Relaxed structures from a DFT study of (3-aminopropyl)triethoxysilane adsorbed on bare Cu(111)

They can include metastable forms and reference structures, such as a clean host or a free molecule. Learned potentials proposed many of the starting structures, and made any amorphous part.

A slab (C9Cu108H23NO3Si), relaxed in r2SCAN+rVV10 with the first 54 atoms held:
145
Lattice="13.0813 0 0 -6.5407 11.3288 0 0 0 30" pbc="T T F"
Cu 2.907 0 5
Cu 7.267 0 5
Cu 11.628 0 5
Cu 0.727 1.259 5
Cu 5.087 1.259 5
Cu 9.448 1.259 5
Cu -1.454 2.518 5
Cu 2.907 2.518 5
Cu 7.267 2.518 5
Cu 0.727 3.776 5
Cu 5.087 3.776 5
Cu 9.448 3.776 5
Cu -1.454 5.035 5
Cu 2.907 5.035 5
Cu 7.267 5.035 5
Cu -3.634 6.294 5
Cu 0.727 6.294 5
Cu 5.087 6.294 5
Cu -1.454 7.553 5
Cu 2.907 7.553 5
Cu 7.267 7.553 5
Cu -3.634 8.811 5
Cu 0.727 8.811 5
Cu 5.087 8.811 5
Cu -5.814 10.07 5
Cu -1.454 10.07 5
Cu 2.907 10.07 5
Cu 1.454 0 7.056
Cu 5.814 0 7.056
Cu 10.174 0 7.056
Cu -0.727 1.259 7.056
Cu 3.634 1.259 7.056
Cu 7.994 1.259 7.056
Cu 1.454 2.518 7.056
Cu 5.814 2.518 7.056
Cu 10.174 2.518 7.056
Cu -0.727 3.776 7.056
Cu 3.634 3.776 7.056
Cu 7.994 3.776 7.056
Cu -2.907 5.035 7.056
Cu 1.454 5.035 7.056
Cu 5.814 5.035 7.056
Cu -0.727 6.294 7.056
Cu 3.634 6.294 7.056
Cu 7.994 6.294 7.056
Cu -2.907 7.553 7.056
Cu 1.454 7.553 7.056
Cu 5.814 7.553 7.056
Cu -5.087 8.811 7.056
Cu -0.727 8.811 7.056
Cu 3.634 8.811 7.056
Cu -2.907 10.07 7.056
Cu 1.454 10.07 7.056
Cu 5.814 10.07 7.056
Cu 2.172 1.248 9.087
Cu 6.534 1.244 9.095
Cu 10.895 1.245 9.099
Cu -0.008 2.504 9.098
Cu 4.353 2.509 9.107
Cu 8.716 2.503 9.096
Cu 2.169 3.767 9.096
Cu 6.526 3.762 9.111
Cu 10.896 3.763 9.098
Cu -0.009 5.022 9.098
Cu 4.355 5.016 9.111
Cu 8.715 5.018 9.095
Cu -2.191 6.278 9.088
Cu 2.173 6.282 9.099
Cu 6.534 6.282 9.092
Cu -0.007 7.54 9.091
Cu 4.351 7.542 9.095
Cu 8.714 7.532 9.088
Cu -2.179 8.813 9.13
Cu 2.174 8.803 9.091
Cu 6.533 8.797 9.096
Cu -4.371 10.053 9.089
Cu -0.029 10.056 9.134
Cu 4.355 10.058 9.099
Cu -2.179 11.296 9.134
Cu 2.175 11.314 9.092
Cu 6.533 11.316 9.1
Cu 0.706 1.243 11.141
Cu 9.446 1.24 11.14
Cu 5.084 1.256 11.115
Cu 2.885 2.498 11.126
Cu 7.269 2.499 11.128
Cu 11.616 2.498 11.139
Cu 0.71 3.756 11.138
Cu 9.441 3.758 11.134
Cu -1.466 5.009 11.143
Cu 2.89 5.014 11.135
Cu 7.265 5.028 11.118
Cu 0.713 6.27 11.136
Cu 5.078 6.284 11.122
Cu 9.44 6.274 11.138
Cu -1.46 7.501 11.109
Cu 2.901 7.534 11.133
Cu 7.253 7.534 11.137
Cu -3.673 8.777 11.107
Cu 0.738 8.773 11.118
Cu 5.077 8.794 11.138
Cu 7.247 10.049 11.14
Cu 2.9 10.05 11.137
Cu -3.68 11.316 11.103
Cu 0.741 11.319 11.121
Cu 5.076 11.308 11.141
Cu 5.076 3.764 11.195
Cu -1.46 10.048 11.31
H 5.132 1.145 13.351
H 6.85 5.269 13.428
N -1.538 9.887 13.402
H 2.887 5.093 13.514
H -1.797 8.914 13.549
H -3.397 10.836 13.551
H 7.943 3.035 13.754
H -0.596 9.988 13.772
H 2.927 2.037 13.868
H 2.801 7.565 13.875
O 5.442 3.91 14.019
C -2.468 10.781 14.133
C 4.667 0.835 14.303
C 6.637 4.646 14.311
H 4.371 6.902 14.34
C 2.73 5.516 14.523
C 7.794 3.718 14.596
C 3.307 6.909 14.591
C 3.625 1.88 14.703
H 8.716 4.29 14.727
H 1.65 5.522 14.697
H 5.486 0.796 15.032
H 6.465 5.337 15.146
H -2.721 10.36 15.113
Si 4.393 3.483 15.214
H 3.02 1.522 15.544
H 7.608 3.127 15.495
O 3.325 4.679 15.512
H 3.184 7.326 15.593
O 5.168 3.22 16.623
H 5.164 5.191 17.279
C 5.449 4.193 17.628
H 6.531 4.188 17.798
H 3.627 3.888 18.725
C 4.704 3.854 18.899
H 4.969 2.853 19.24
H 4.95 4.567 19.688

A slab (C9Cu108H23NO3Si), relaxed in r2SCAN+rVV10 with the first 54 atoms held:
145
Lattice="13.0813 0 0 -6.5407 11.3288 0 0 0 30" pbc="T T F"
Cu 2.907 0 5
Cu 7.267 0 5
Cu 11.628 0 5
Cu 0.727 1.259 5
Cu 5.087 1.259 5
Cu 9.448 1.259 5
Cu -1.454 2.518 5
Cu 2.907 2.518 5
Cu 7.267 2.518 5
Cu 0.727 3.776 5
Cu 5.087 3.776 5
Cu 9.448 3.776 5
Cu -1.454 5.035 5
Cu 2.907 5.035 5
Cu 7.267 5.035 5
Cu -3.634 6.294 5
Cu 0.727 6.294 5
Cu 5.087 6.294 5
Cu -1.454 7.553 5
Cu 2.907 7.553 5
Cu 7.267 7.553 5
Cu -3.634 8.811 5
Cu 0.727 8.811 5
Cu 5.087 8.811 5
Cu -5.814 10.07 5
Cu -1.454 10.07 5
Cu 2.907 10.07 5
Cu 1.454 0 7.056
Cu 5.814 0 7.056
Cu 10.174 0 7.056
Cu -0.727 1.259 7.056
Cu 3.634 1.259 7.056
Cu 7.994 1.259 7.056
Cu 1.454 2.518 7.056
Cu 5.814 2.518 7.056
Cu 10.174 2.518 7.056
Cu -0.727 3.776 7.056
Cu 3.634 3.776 7.056
Cu 7.994 3.776 7.056
Cu -2.907 5.035 7.056
Cu 1.454 5.035 7.056
Cu 5.814 5.035 7.056
Cu -0.727 6.294 7.056
Cu 3.634 6.294 7.056
Cu 7.994 6.294 7.056
Cu -2.907 7.553 7.056
Cu 1.454 7.553 7.056
Cu 5.814 7.553 7.056
Cu -5.087 8.811 7.056
Cu -0.727 8.811 7.056
Cu 3.634 8.811 7.056
Cu -2.907 10.07 7.056
Cu 1.454 10.07 7.056
Cu 5.814 10.07 7.056
Cu 2.173 1.245 9.092
Cu 6.534 1.245 9.098
Cu 10.896 1.243 9.094
Cu 0.003 2.524 9.136
Cu 4.358 2.507 9.091
Cu 8.713 2.502 9.098
Cu 2.153 3.765 9.135
Cu 6.537 3.763 9.098
Cu 10.894 3.762 9.097
Cu 0.005 5.006 9.13
Cu 4.355 5.02 9.094
Cu 8.713 5.024 9.096
Cu -2.187 6.285 9.09
Cu 2.174 6.281 9.095
Cu 6.532 6.281 9.099
Cu -0.01 7.54 9.092
Cu 4.353 7.538 9.101
Cu 8.711 7.543 9.097
Cu -2.19 8.802 9.099
Cu 2.171 8.796 9.098
Cu 6.531 8.798 9.099
Cu -4.371 10.057 9.098
Cu -0.009 10.055 9.099
Cu 4.351 10.054 9.098
Cu -2.186 11.317 9.099
Cu 2.173 11.313 9.098
Cu 6.529 11.313 9.088
Cu 0.716 1.205 11.109
Cu 5.085 1.235 11.141
Cu 9.431 1.233 11.137
Cu 2.924 2.481 11.106
Cu 7.255 2.497 11.139
Cu 11.591 2.487 11.124
Cu 5.081 3.757 11.137
Cu 9.425 3.758 11.129
Cu -1.487 5.032 11.108
Cu 2.918 5.034 11.124
Cu 7.253 5.017 11.138
Cu 0.721 6.307 11.12
Cu 5.082 6.278 11.144
Cu 9.429 6.283 11.13
Cu -1.465 7.54 11.134
Cu 2.899 7.538 11.143
Cu 7.255 7.533 11.14
Cu -3.646 8.793 11.14
Cu 0.715 8.799 11.143
Cu 5.077 8.791 11.141
Cu 2.896 10.047 11.133
Cu 7.254 10.042 11.143
Cu -1.464 10.05 11.142
Cu -3.64 11.299 11.134
Cu 0.715 11.308 11.137
Cu 5.077 11.304 11.135
Cu 0.718 3.767 11.312
H 1.727 1.917 13.407
N 0.649 3.717 13.372
H 9.401 4.059 13.521
H -0.324 3.497 13.609
H 9.829 0.79 13.675
H 0.799 4.66 13.721
H -1.933 5.825 13.828
H 2.978 9.643 13.873
C 1.57 2.783 14.065
H 2.538 3.282 14.154
H -0.166 0.848 14.336
O 11.042 3.233 14.435
C 9.947 4.162 14.472
C 9.525 0.326 14.627
C -2.619 5.569 14.643
H -3.444 6.285 14.612
H 4.526 10.142 14.563
H 8.434 0.391 14.677
C 3.442 10.216 14.682
C -0.158 1.357 15.311
H 9.255 3.891 15.277
C 1.078 2.281 15.414
Si 11.274 2.14 15.638
H -2.093 5.672 15.595
H 3.159 9.762 15.634
O 10.047 1.072 15.73
H 1.909 1.726 15.859
H -0.074 0.554 16.051
H 0.884 3.127 16.083
O 11.269 2.948 17.053
H 9.653 2.194 18.099
H 11.44 0.474 18.235
C 10.69 2.496 18.277
C 11.475 1.352 18.883
H 10.683 3.357 18.949
H -0.564 1.639 19.032
H 11.053 1.073 19.851

A slab (C9Cu108H23NO3Si), relaxed in r2SCAN+rVV10 with the first 54 atoms held:
145
Lattice="13.0813 0 0 -6.5407 11.3288 0 0 0 30" pbc="T T F"
Cu 2.907 0 5
Cu 7.267 0 5
Cu 11.628 0 5
Cu 0.727 1.259 5
Cu 5.087 1.259 5
Cu 9.448 1.259 5
Cu -1.454 2.518 5
Cu 2.907 2.518 5
Cu 7.267 2.518 5
Cu 0.727 3.776 5
Cu 5.087 3.776 5
Cu 9.448 3.776 5
Cu -1.454 5.035 5
Cu 2.907 5.035 5
Cu 7.267 5.035 5
Cu -3.634 6.294 5
Cu 0.727 6.294 5
Cu 5.087 6.294 5
Cu -1.454 7.553 5
Cu 2.907 7.553 5
Cu 7.267 7.553 5
Cu -3.634 8.811 5
Cu 0.727 8.811 5
Cu 5.087 8.811 5
Cu -5.814 10.07 5
Cu -1.454 10.07 5
Cu 2.907 10.07 5
Cu 1.454 0 7.056
Cu 5.814 0 7.056
Cu 10.174 0 7.056
Cu -0.727 1.259 7.056
Cu 3.634 1.259 7.056
Cu 7.994 1.259 7.056
Cu 1.454 2.518 7.056
Cu 5.814 2.518 7.056
Cu 10.174 2.518 7.056
Cu -0.727 3.776 7.056
Cu 3.634 3.776 7.056
Cu 7.994 3.776 7.056
Cu -2.907 5.035 7.056
Cu 1.454 5.035 7.056
Cu 5.814 5.035 7.056
Cu -0.727 6.294 7.056
Cu 3.634 6.294 7.056
Cu 7.994 6.294 7.056
Cu -2.907 7.553 7.056
Cu 1.454 7.553 7.056
Cu 5.814 7.553 7.056
Cu -5.087 8.811 7.056
Cu -0.727 8.811 7.056
Cu 3.634 8.811 7.056
Cu -2.907 10.07 7.056
Cu 1.454 10.07 7.056
Cu 5.814 10.07 7.056
Cu 2.178 1.248 9.09
Cu 6.532 1.242 9.095
Cu 10.905 1.268 9.135
Cu -0.026 2.505 9.129
Cu 4.356 2.505 9.099
Cu 8.713 2.506 9.098
Cu 10.905 3.746 9.141
Cu 2.177 3.761 9.09
Cu 6.532 3.766 9.097
Cu -0.007 5.024 9.093
Cu 4.352 5.021 9.101
Cu 8.714 5.025 9.095
Cu -2.192 6.281 9.093
Cu 2.172 6.278 9.1
Cu 6.531 6.283 9.097
Cu -0.01 7.537 9.1
Cu 4.35 7.538 9.098
Cu 8.711 7.543 9.098
Cu -2.189 8.795 9.099
Cu 2.17 8.793 9.098
Cu 6.532 8.799 9.098
Cu -4.366 10.058 9.1
Cu -0.009 10.052 9.097
Cu 4.349 10.056 9.088
Cu -2.188 11.315 9.099
Cu 2.174 11.311 9.091
Cu 6.534 11.315 9.091
Cu 0.741 1.219 11.105
Cu 5.073 1.238 11.14
Cu 9.413 1.222 11.112
Cu 2.897 2.498 11.138
Cu 7.238 2.497 11.125
Cu 0.741 3.779 11.107
Cu 5.073 3.756 11.143
Cu 9.413 3.772 11.122
Cu -1.456 5.049 11.121
Cu 2.901 5.018 11.144
Cu 7.245 5.021 11.136
Cu 0.719 6.281 11.145
Cu 5.073 6.275 11.14
Cu 9.435 6.284 11.134
Cu -1.465 7.541 11.145
Cu 2.894 7.531 11.142
Cu 7.255 7.533 11.138
Cu -3.646 8.792 11.142
Cu 0.715 8.788 11.138
Cu 5.073 8.782 11.132
Cu -1.468 10.048 11.135
Cu 2.893 10.042 11.131
Cu 7.26 10.044 11.137
Cu -3.638 11.307 11.143
Cu 0.705 11.302 11.129
Cu 5.08 11.282 11.107
Cu 11.611 2.505 11.327
H 9.307 3.748 13.294
H 9.269 1.317 13.377
N -1.225 2.457 13.388
H -0.222 2.611 13.485
H 11.708 1.504 13.726
H 4.499 10.224 13.682
H 0.449 11.015 13.831
H -1.611 4.4 14.059
H -6.172 10.749 14.091
C 9.648 3.276 14.237
H 6.607 9.015 14.19
C 9.075 1.86 14.323
C -1.921 3.383 14.316
H 7.981 1.92 14.369
H 0.548 9.335 14.368
C 0.187 10.329 14.643
C 6.398 9.974 14.669
C 4.91 10.219 14.705
H -0.903 10.296 14.711
H 9.234 3.892 15.039
O 11.198 0.162 15.327
H -1.593 3.171 15.34
H 4.388 9.436 15.26
Si 9.703 0.747 15.671
H 6.812 9.961 15.679
C 0.8 10.779 15.949
O 2.227 10.756 15.865
H 6.989 0.454 16.219
H 0.517 10.107 16.763
O 9.827 1.672 17.006
H -0.598 1.476 17.437
H 10.529 0.137 18.226
C 10.486 1.232 18.198
C 11.878 1.821 18.277
H -1.251 2.91 18.25
H 9.875 1.561 19.041
H -0.713 1.52 19.205

A slab (C9Cu108H23NO3Si), relaxed in r2SCAN+rVV10 with the first 54 atoms held:
145
Lattice="13.0813 0 0 -6.5407 11.3288 0 0 0 30" pbc="T T F"
Cu 2.907 0 5
Cu 7.267 0 5
Cu 11.628 0 5
Cu 0.727 1.259 5
Cu 5.087 1.259 5
Cu 9.448 1.259 5
Cu -1.454 2.518 5
Cu 2.907 2.518 5
Cu 7.267 2.518 5
Cu 0.727 3.776 5
Cu 5.087 3.776 5
Cu 9.448 3.776 5
Cu -1.454 5.035 5
Cu 2.907 5.035 5
Cu 7.267 5.035 5
Cu -3.634 6.294 5
Cu 0.727 6.294 5
Cu 5.087 6.294 5
Cu -1.454 7.553 5
Cu 2.907 7.553 5
Cu 7.267 7.553 5
Cu -3.634 8.811 5
Cu 0.727 8.811 5
Cu 5.087 8.811 5
Cu -5.814 10.07 5
Cu -1.454 10.07 5
Cu 2.907 10.07 5
Cu 1.454 0 7.056
Cu 5.814 0 7.056
Cu 10.174 0 7.056
Cu -0.727 1.259 7.056
Cu 3.634 1.259 7.056
Cu 7.994 1.259 7.056
Cu 1.454 2.518 7.056
Cu 5.814 2.518 7.056
Cu 10.174 2.518 7.056
Cu -0.727 3.776 7.056
Cu 3.634 3.776 7.056
Cu 7.994 3.776 7.056
Cu -2.907 5.035 7.056
Cu 1.454 5.035 7.056
Cu 5.814 5.035 7.056
Cu -0.727 6.294 7.056
Cu 3.634 6.294 7.056
Cu 7.994 6.294 7.056
Cu -2.907 7.553 7.056
Cu 1.454 7.553 7.056
Cu 5.814 7.553 7.056
Cu -5.087 8.811 7.056
Cu -0.727 8.811 7.056
Cu 3.634 8.811 7.056
Cu -2.907 10.07 7.056
Cu 1.454 10.07 7.056
Cu 5.814 10.07 7.056
Cu 6.537 1.248 9.091
Cu 10.893 1.248 9.097
Cu 2.184 1.268 9.136
Cu -0.008 2.504 9.096
Cu 4.334 2.504 9.13
Cu 8.716 2.505 9.098
Cu 2.181 3.747 9.133
Cu 6.537 3.76 9.087
Cu 10.894 3.765 9.099
Cu -0.006 5.025 9.092
Cu 4.351 5.021 9.089
Cu 8.712 5.02 9.098
Cu -2.186 6.281 9.098
Cu 2.167 6.282 9.088
Cu 6.532 6.278 9.098
Cu -0.008 7.542 9.099
Cu 4.349 7.535 9.094
Cu 8.713 7.538 9.095
Cu -2.188 8.799 9.096
Cu 2.171 8.797 9.098
Cu 6.532 8.797 9.107
Cu -4.377 10.056 9.098
Cu -0.006 10.058 9.1
Cu 4.352 10.057 9.096
Cu -2.187 11.314 9.091
Cu 2.172 11.318 9.098
Cu 6.538 11.31 9.104
Cu 0.695 1.238 11.123
Cu 5.1 1.222 11.112
Cu 9.434 1.241 11.138
Cu 7.259 2.498 11.137
Cu 11.61 2.5 11.141
Cu 0.691 3.769 11.121
Cu 5.105 3.778 11.104
Cu 9.436 3.756 11.139
Cu -1.468 5.018 11.139
Cu 7.263 5.014 11.142
Cu 2.899 5.051 11.111
Cu 0.712 6.277 11.137
Cu 5.078 6.274 11.139
Cu 9.438 6.271 11.129
Cu -1.464 7.534 11.139
Cu 2.888 7.538 11.138
Cu 7.26 7.523 11.133
Cu -3.642 8.783 11.131
Cu 0.713 8.792 11.143
Cu 5.064 8.783 11.12
Cu -1.462 10.043 11.139
Cu 2.888 10.051 11.13
Cu -3.64 11.286 11.105
Cu 0.721 11.307 11.143
Cu 5.066 11.311 11.128
Cu 7.251 10.042 11.172
Cu 2.897 2.507 11.315
H 1.81 0.448 13.395
N 3.065 2.696 13.4
H 5.084 8.692 13.379
H 3.732 3.456 13.517
H 4.31 1.027 13.616
H 8.171 7.19 13.674
H 2.179 3.042 13.763
H 4.691 11.143 13.758
H -2.88 5.757 13.94
H -3.193 9.996 13.998
O 6.799 9.56 14.083
C 3.497 1.507 14.175
H -2.511 7.44 14.326
C 5.431 9.2 14.295
C 2.342 0.543 14.355
C -3.086 6.567 14.646
H 3.532 10.146 14.646
C 4.587 10.42 14.574
C 8.515 6.87 14.67
C -3.755 10.48 14.808
H 7.941 5.978 14.935
H 1.618 0.972 15.059
H 5.349 8.462 15.104
H 3.897 1.806 15.151
Si -5.199 9.437 15.313
H 4.899 10.903 15.502
H -2.74 6.263 15.636
O 8.215 7.873 15.643
H -3.074 10.546 15.664
O -5.804 10.052 16.695
H 6.306 8.361 17.412
C 6.701 9.316 17.773
H 5.862 9.907 18.15
H -4.538 8.466 18.481
C 7.723 9.076 18.862
H -4.953 10.024 19.219
H 7.266 8.554 19.705

A slab (C9Cu108H23NO3Si), relaxed in r2SCAN+rVV10 with the first 54 atoms held:
145
Lattice="13.0813 0 0 -6.5407 11.3288 0 0 0 30" pbc="T T F"
Cu 2.907 0 5
Cu 7.267 0 5
Cu 11.628 0 5
Cu 0.727 1.259 5
Cu 5.087 1.259 5
Cu 9.448 1.259 5
Cu -1.454 2.518 5
Cu 2.907 2.518 5
Cu 7.267 2.518 5
Cu 0.727 3.776 5
Cu 5.087 3.776 5
Cu 9.448 3.776 5
Cu -1.454 5.035 5
Cu 2.907 5.035 5
Cu 7.267 5.035 5
Cu -3.634 6.294 5
Cu 0.727 6.294 5
Cu 5.087 6.294 5
Cu -1.454 7.553 5
Cu 2.907 7.553 5
Cu 7.267 7.553 5
Cu -3.634 8.811 5
Cu 0.727 8.811 5
Cu 5.087 8.811 5
Cu -5.814 10.07 5
Cu -1.454 10.07 5
Cu 2.907 10.07 5
Cu 1.454 0 7.056
Cu 5.814 0 7.056
Cu 10.174 0 7.056
Cu -0.727 1.259 7.056
Cu 3.634 1.259 7.056
Cu 7.994 1.259 7.056
Cu 1.454 2.518 7.056
Cu 5.814 2.518 7.056
Cu 10.174 2.518 7.056
Cu -0.727 3.776 7.056
Cu 3.634 3.776 7.056
Cu 7.994 3.776 7.056
Cu -2.907 5.035 7.056
Cu 1.454 5.035 7.056
Cu 5.814 5.035 7.056
Cu -0.727 6.294 7.056
Cu 3.634 6.294 7.056
Cu 7.994 6.294 7.056
Cu -2.907 7.553 7.056
Cu 1.454 7.553 7.056
Cu 5.814 7.553 7.056
Cu -5.087 8.811 7.056
Cu -0.727 8.811 7.056
Cu 3.634 8.811 7.056
Cu -2.907 10.07 7.056
Cu 1.454 10.07 7.056
Cu 5.814 10.07 7.056
Cu 2.169 1.241 9.091
Cu 6.532 1.246 9.098
Cu 10.891 1.243 9.098
Cu -0.008 2.498 9.09
Cu 4.353 2.502 9.089
Cu 8.716 2.505 9.099
Cu 2.183 3.774 9.119
Cu 6.534 3.761 9.091
Cu 10.895 3.762 9.098
Cu -0.01 5.021 9.089
Cu 8.721 5.023 9.089
Cu -2.184 6.283 9.095
Cu 2.178 6.27 9.12
Cu 6.52 6.279 9.118
Cu -0.009 7.545 9.088
Cu 4.361 7.527 9.127
Cu 8.718 7.539 9.09
Cu -2.187 8.8 9.099
Cu 2.172 8.801 9.093
Cu 6.533 8.802 9.09
Cu -4.369 10.056 9.099
Cu -0.011 10.063 9.095
Cu 4.35 10.057 9.095
Cu -2.191 11.314 9.099
Cu 2.17 11.319 9.098
Cu 6.529 11.313 9.095
Cu 4.348 5.032 9.151
Cu 0.714 1.234 11.132
Cu 5.078 1.226 11.138
Cu 9.436 1.239 11.142
Cu 2.901 2.473 11.111
Cu 7.264 2.489 11.139
Cu 11.611 2.492 11.136
Cu 0.69 3.747 11.099
Cu 5.091 3.725 11.116
Cu 9.444 3.753 11.14
Cu -1.473 5.017 11.137
Cu 7.281 5 11.103
Cu 0.688 6.286 11.11
Cu 9.442 6.277 11.13
Cu -1.471 7.537 11.144
Cu 2.885 7.553 11.118
Cu 7.274 7.552 11.105
Cu -3.64 8.796 11.138
Cu 0.698 8.801 11.121
Cu 5.081 8.81 11.128
Cu -1.468 10.052 11.146
Cu 2.894 10.064 11.132
Cu 7.258 10.059 11.137
Cu -3.646 11.305 11.144
Cu 0.713 11.309 11.141
Cu 5.076 11.312 11.143
Cu 2.889 5.019 11.235
Cu 5.088 6.279 11.249
H 0.923 4.213 13.251
H 7.204 5.603 13.353
H 2.588 7.623 13.382
H 4.645 2.988 13.599
O 2.77 5.015 13.559
O 5.197 5.968 13.567
H 6.814 8.101 13.604
H 2.307 9.291 13.846
H 2.13 3.068 13.855
H 0.367 7.72 13.897
C 1.738 4.084 13.979
C 6.539 6.027 14.12
C 2.306 8.26 14.238
C 6.957 7.434 14.461
C 4.999 2.951 14.643
H 6.093 3.001 14.605
Si 4.002 5.425 14.586
H 4.906 0.816 14.732
H 8.019 7.443 14.717
N 0.996 7.806 14.693
H 4.306 8.525 14.885
H 6.595 5.373 14.995
H 3.447 1.621 15.321
C 4.537 1.674 15.298
H 6.392 7.832 15.306
C 3.375 8.14 15.312
H 0.584 8.501 15.306
O 4.514 4.09 15.373
C 1.194 4.314 15.368
H 0.353 3.632 15.516
H 0.837 5.34 15.471
C 3.583 6.716 15.848
H 1.937 4.099 16.139
H 3.121 8.805 16.145
H 4.91 1.609 16.322
H 2.691 6.392 16.39
H 4.398 6.712 16.582

A slab (Cu108), relaxed in r2SCAN+rVV10 with the first 54 atoms held:
108
Lattice="13.0813 0 0 -6.5407 11.3288 0 0 0 23" pbc="T T F"
Cu 2.907 0 5
Cu 7.267 0 5
Cu 11.628 0 5
Cu 0.727 1.259 5
Cu 5.087 1.259 5
Cu 9.448 1.259 5
Cu -1.454 2.518 5
Cu 2.907 2.518 5
Cu 7.267 2.518 5
Cu 0.727 3.776 5
Cu 5.087 3.776 5
Cu 9.448 3.776 5
Cu -1.454 5.035 5
Cu 2.907 5.035 5
Cu 7.267 5.035 5
Cu -3.634 6.294 5
Cu 0.727 6.294 5
Cu 5.087 6.294 5
Cu -1.454 7.553 5
Cu 2.907 7.553 5
Cu 7.267 7.553 5
Cu -3.634 8.811 5
Cu 0.727 8.811 5
Cu 5.087 8.811 5
Cu -5.814 10.07 5
Cu -1.454 10.07 5
Cu 2.907 10.07 5
Cu 1.454 0 7.056
Cu 5.814 0 7.056
Cu 10.174 0 7.056
Cu -0.727 1.259 7.056
Cu 3.634 1.259 7.056
Cu 7.994 1.259 7.056
Cu 1.454 2.518 7.056
Cu 5.814 2.518 7.056
Cu 10.174 2.518 7.056
Cu -0.727 3.776 7.056
Cu 3.634 3.776 7.056
Cu 7.994 3.776 7.056
Cu -2.907 5.035 7.056
Cu 1.454 5.035 7.056
Cu 5.814 5.035 7.056
Cu -0.727 6.294 7.056
Cu 3.634 6.294 7.056
Cu 7.994 6.294 7.056
Cu -2.907 7.553 7.056
Cu 1.454 7.553 7.056
Cu 5.814 7.553 7.056
Cu -5.087 8.811 7.056
Cu -0.727 8.811 7.056
Cu 3.634 8.811 7.056
Cu -2.907 10.07 7.056
Cu 1.454 10.07 7.056
Cu 5.814 10.07 7.056
Cu 2.173 1.246 9.1
Cu 6.533 1.246 9.1
Cu 10.893 1.246 9.1
Cu -0.008 2.505 9.1
Cu 4.353 2.505 9.1
Cu 8.713 2.504 9.1
Cu 2.173 3.763 9.1
Cu 6.533 3.763 9.1
Cu 10.893 3.763 9.1
Cu -0.008 5.022 9.1
Cu 4.353 5.022 9.1
Cu 8.713 5.022 9.1
Cu -2.188 6.281 9.1
Cu 2.173 6.281 9.1
Cu 6.533 6.281 9.1
Cu -0.007 7.539 9.1
Cu 4.353 7.539 9.1
Cu 8.713 7.539 9.1
Cu -2.188 8.798 9.1
Cu 2.173 8.798 9.1
Cu 6.533 8.798 9.1
Cu -4.368 10.057 9.1
Cu -0.007 10.057 9.1
Cu 4.353 10.057 9.1
Cu -2.188 11.316 9.1
Cu 2.173 11.316 9.1
Cu 6.533 11.316 9.1
Cu 0.715 1.239 11.139
Cu 5.076 1.239 11.139
Cu 9.436 1.239 11.139
Cu 2.895 2.498 11.139
Cu 7.256 2.498 11.139
Cu 11.616 2.498 11.139
Cu 0.715 3.756 11.138
Cu 5.075 3.756 11.138
Cu 9.436 3.756 11.139
Cu -1.465 5.015 11.139
Cu 2.895 5.015 11.139
Cu 7.256 5.015 11.139
Cu 0.715 6.274 11.138
Cu 5.076 6.274 11.139
Cu 9.436 6.274 11.139
Cu -1.465 7.533 11.139
Cu 2.895 7.532 11.139
Cu 7.256 7.532 11.139
Cu -3.645 8.791 11.139
Cu 0.715 8.791 11.139
Cu 5.076 8.791 11.139
Cu -1.465 10.05 11.138
Cu 2.895 10.05 11.139
Cu 7.256 10.05 11.139
Cu -3.645 11.309 11.139
Cu 0.715 11.309 11.139
Cu 5.076 11.309 11.138

The free adsorbate (C9H23NO3Si), relaxed in r2SCAN+rVV10:
37
C9H23NO3Si
N 0.184 -4.817 -1.38
C -0.815 -3.768 -1.178
C -0.146 -2.474 -0.742
C -1.146 -1.333 -0.531
Si -0.356 0.247 0.006
O 0.455 -0.002 1.397
C 0.739 0.977 2.394
C 0.031 0.625 3.683
O 0.634 0.697 -1.219
C 1.767 1.544 -1.038
C 3.023 0.722 -0.842
O -1.43 1.441 0.334
C -2.098 2.192 -0.677
C -1.564 3.606 -0.723
H 0.639 -5.032 -0.5
H -0.259 -5.674 -1.689
H -1.327 -3.604 -2.131
H -1.592 -4.031 -0.442
H 0.405 -2.653 0.188
H 0.598 -2.193 -1.492
H -1.895 -1.616 0.217
H -1.699 -1.148 -1.461
H 1.824 0.995 2.54
H 0.425 1.969 2.054
H 0.326 -0.37 4.02
H -1.049 0.636 3.536
H 0.282 1.345 4.465
H 1.613 2.217 -0.184
H 1.85 2.168 -1.932
H 3.178 0.061 -1.695
H 2.939 0.108 0.056
H 3.895 1.371 -0.742
H -1.978 1.713 -1.656
H -3.164 2.19 -0.436
H -1.667 4.081 0.254
H -2.112 4.201 -1.457
H -0.508 3.608 -0.999
